Relaxed surfaces of Sc3Te3Se (I4132)

Miller indices refer to the conventional cell with roughly a = 11.4 Å. A slab's termination, or an adsorbate's site, needn't be the most stable one. Unless it was free, the lattice is the bulk crystal's, which may come from another functional.

A (100) slab with Sc4Se4Te2 beyond the crystal's formula (Sc52Se20Te50), relaxed in r2SCAN+rVV10:
122
Lattice="11.3781 0 0 0 22.7562 0 0 0 29.1934" pbc="T T F"
Te 9.857 10.02 7.332
Se 1.463 12.789 7.521
Se 9.983 15.356 7.451
Sc 10.241 12.671 7.731
Sc 1.08 15.242 7.661
Te 1.312 4.31 9.748
Te 10.057 1.351 9.773
Sc 9.973 9.829 10.125
Te 4.23 1.389 10.178
Te 7.128 4.279 10.169
Te 4.258 7.074 10.195
Te 7.058 9.872 10.217
Te 4.35 12.688 10.174
Sc 9.88 15.746 10.223
Te 7.07 15.775 10.158
Te 4.237 18.576 10.201
Te 7.113 21.356 10.223
Se 9.954 7.051 10.346
Se 1.452 9.83 10.314
Sc 1.542 12.604 10.267
Te 1.492 15.756 10.283
Sc 9.94 4.214 10.442
Se 9.991 18.61 10.387
Se 1.4 21.37 10.447
Sc 1.419 1.481 10.48
Sc 1.369 7.059 10.494
Te 9.96 12.765 10.455
Sc 7.168 7.046 10.63
Sc 4.206 9.904 10.631
Sc 9.988 21.387 10.617
Sc 7.186 18.539 10.677
Sc 1.374 18.687 10.663
Sc 4.193 21.39 10.696
Sc 4.279 1.402 13.111
Te 7.155 1.42 13.114
Te 4.216 4.267 13.099
Sc 7.091 4.281 13.109
Sc 9.898 7.103 13.098
Sc 1.449 9.923 13.08
Te 9.942 9.964 13.073
Te 1.401 12.818 13.094
Sc 4.287 12.755 13.075
Te 7.155 12.794 13.074
Te 10.005 15.649 13.098
Te 4.239 15.656 13.086
Sc 7.115 15.694 13.094
Te 1.372 1.527 13.248
Te 9.993 4.193 13.214
Sc 4.33 7.114 13.175
Sc 7.067 9.922 13.171
Sc 4.353 18.537 13.197
Sc 9.887 18.533 13.203
Sc 7.04 21.312 13.208
Sc 1.483 21.388 13.237
Te 1.427 7.02 13.259
Se 7.106 7.103 13.276
Se 4.267 9.922 13.268
Se 7.114 18.512 13.313
Se 4.268 21.346 13.328
Te 1.436 18.491 13.393
Te 9.943 21.435 13.379
Te 9.943 12.7 15.814
Te 1.436 15.644 15.8
Se 4.267 1.456 15.925
Se 7.106 4.275 15.918
Te 1.427 4.358 15.935
Te 1.372 9.851 15.945
Se 4.268 12.789 15.866
Se 7.114 15.623 15.881
Sc 7.067 1.456 16.022
Sc 4.33 4.264 16.018
Te 9.993 7.185 15.979
Sc 1.483 12.746 15.957
Sc 7.04 12.822 15.985
Sc 4.353 15.598 15.996
Sc 9.887 15.602 15.991
Te 9.942 1.414 16.12
Sc 1.449 1.455 16.114
Sc 9.898 4.275 16.095
Te 4.216 7.111 16.094
Sc 7.091 7.097 16.084
Sc 4.279 9.976 16.082
Te 7.155 9.958 16.079
Sc 7.115 18.44 16.1
Te 4.239 18.478 16.108
Te 10.005 18.485 16.095
Te 1.401 21.316 16.099
Te 7.155 21.34 16.119
Sc 4.287 21.379 16.118
Sc 4.193 12.744 18.497
Sc 1.374 15.448 18.53
Sc 7.186 15.595 18.516
Sc 4.206 1.474 18.562
Sc 7.168 4.332 18.564
Sc 9.988 12.747 18.577
Sc 1.369 4.32 18.7
Sc 1.419 9.897 18.714
Se 1.4 12.764 18.747
Te 9.96 21.369 18.738
Se 9.954 4.327 18.848
Sc 9.94 7.164 18.751
Se 9.991 15.524 18.807
Se 1.452 1.548 18.88
Te 1.492 18.378 18.91
Sc 1.542 21.53 18.927
Te 7.058 1.506 18.976
Te 4.258 4.304 18.999
Te 7.128 7.1 19.025
Te 4.23 9.989 19.016
Te 7.113 12.779 18.97
Te 4.237 15.558 18.993
Te 7.07 18.36 19.036
Sc 9.88 18.388 18.97
Te 4.35 21.447 19.019
Sc 9.973 1.549 19.068
Te 1.312 7.068 19.446
Te 10.057 10.027 19.42
Sc 1.08 18.892 21.532
Sc 10.241 21.464 21.462
Se 9.983 18.779 21.743
Se 1.463 21.346 21.672
Te 9.857 1.358 21.862
